Relaxed structures: Fe3Co2

Films of Fe3Co2 were cut with (110) or (101) faces. Each has the bulk's composition, and bare surfaces. Indices refer to the conventional cell of the ordered crystal (P4/mmm). On the cubic axes of the simpler crystal in which Fe and Co aren't told apart, (110) is of the type {110} and (101) is of the type {510}. The in-plane lattice was held at the bulk's, and all atoms relaxed.

Fe3Co2 (P4/mmm), spin-polarized, relaxed in PBEsol:
{"group": "P4/mmm", "cell": {"a": 2.805, "c": 13.997}, "sites": [["Co", "2h", 0.5, 0.5, 0.0998], ["Co", "2h", 0.5, 0.5, 0.2991], ["Fe", "1a", 0, 0, 0], ["Fe", "1d", 0.5, 0.5, 0.5], ["Fe", "2g", 0, 0, 0.2], ["Fe", "2g", 0, 0, 0.3998]]}

The (110) surface of Fe3Co2 (P4/mmm), 7.9 Å film, spin-polarized, relaxed in PBEsol:
40
Lattice="13.9955 0 0 0 3.9662 0 0 0 18.9491" pbc="T T F"
Fe 6.998 0 6.489
Fe 0 1.983 6.471
Fe 2.782 1.983 6.479
Fe 5.559 1.983 6.514
Fe 8.437 1.983 6.514
Fe 11.213 1.983 6.479
Co 1.394 0 6.611
Co 4.184 0 6.611
Co 9.812 0 6.611
Co 12.602 0 6.611
Fe 0 0 8.478
Fe 2.79 0 8.481
Fe 5.596 0 8.478
Fe 8.399 0 8.478
Fe 11.205 0 8.481
Co 1.391 1.983 8.473
Co 4.18 1.983 8.479
Fe 6.998 1.983 8.456
Co 9.815 1.983 8.479
Co 12.604 1.983 8.473
Co 1.391 0 10.476
Co 4.18 0 10.47
Fe 6.998 0 10.493
Co 9.815 0 10.47
Co 12.604 0 10.476
Fe 0 1.983 10.472
Fe 2.79 1.983 10.468
Fe 5.596 1.983 10.471
Fe 8.399 1.983 10.471
Fe 11.205 1.983 10.468
Co 1.394 1.983 12.339
Co 4.184 1.983 12.338
Co 9.812 1.983 12.338
Co 12.602 1.983 12.339
Fe 5.559 0 12.435
Fe 8.437 0 12.435
Fe 0 0 12.478
Fe 2.782 0 12.47
Fe 11.213 0 12.47
Fe 6.998 1.983 12.46

The (101) surface of Fe3Co2 (P4/mmm), 11.0 Å film, spin-polarized, relaxed in PBEsol:
40
Lattice="14.2738 0 0 0 2.8045 0 0 0 23.4503" pbc="T T F"
Fe 8.347 0 6.585
Co 1.072 1.402 6.653
Fe 10.959 0 7.087
Co 3.835 1.402 7.168
Fe 13.684 0 7.541
Fe 6.596 1.402 7.537
Fe 2.21 0 8.113
Co 9.356 1.402 8.179
Fe 4.947 0 8.674
Co 12.054 1.402 8.697
Co 0.509 1.402 9.234
Fe 7.679 0 9.254
Fe 10.434 0 9.842
Co 3.286 1.402 9.815
Fe 13.159 0 10.334
Fe 6.037 1.402 10.344
Fe 1.639 0 10.864
Co 8.789 1.402 10.911
Fe 4.387 0 11.437
Co 11.53 1.402 11.473
Fe 7.131 0 12.013
Co 14.262 1.402 11.977
Co 2.729 1.402 12.539
Fe 9.879 0 12.587
Fe 12.632 0 13.116
Fe 5.481 1.402 13.106
Fe 1.084 0 13.608
Co 8.232 1.402 13.636
Fe 3.839 0 14.197
Co 11.009 1.402 14.216
Fe 6.571 0 14.776
Co 13.737 1.402 14.754
Fe 9.308 0 15.338
Co 2.162 1.402 15.271
Fe 12.108 0 15.909
Fe 4.921 1.402 15.913
Co 7.683 1.402 16.282
Fe 0.559 0 16.363
Co 10.446 1.402 16.798
Fe 3.171 0 16.865

The (101) surface of Fe3Co2 (P4/mmm), 11.0 Å film, spin-polarized, relaxed in r2SCAN:
40
Lattice="14.5258 0 0 0 2.835 0 0 0 23.4503" pbc="T T F"
Fe 8.46 0 6.533
Co 1.084 1.418 6.564
Fe 11.141 0 7.065
Co 3.88 1.418 7.109
Fe 13.964 0 7.525
Fe 6.655 1.418 7.455
Fe 2.222 0 8.078
Co 9.514 1.418 8.125
Fe 4.973 0 8.635
Co 12.275 1.418 8.658
Fe 7.816 0 9.229
Co 0.52 1.418 9.232
Fe 10.617 0 9.809
Co 3.314 1.418 9.81
Fe 13.395 0 10.328
Fe 6.136 1.418 10.323
Fe 1.663 0 10.878
Co 8.951 1.418 10.882
Fe 4.445 0 11.433
Co 11.737 1.418 11.451
Fe 7.276 0 12.017
Co 14.51 1.418 11.999
Fe 10.058 0 12.572
Co 2.77 1.418 12.568
Fe 12.852 0 13.122
Fe 5.585 1.418 13.127
Fe 1.104 0 13.642
Co 8.407 1.418 13.64
Fe 3.906 0 14.222
Co 11.201 1.418 14.218
Fe 6.748 0 14.815
Co 13.972 1.418 14.793
Co 2.208 1.418 15.326
Fe 9.499 0 15.373
Fe 12.283 0 15.925
Fe 5.066 1.418 15.995
Co 7.842 1.418 16.341
Fe 0.581 0 16.385
Fe 3.261 0 16.917
Co 10.637 1.418 16.887
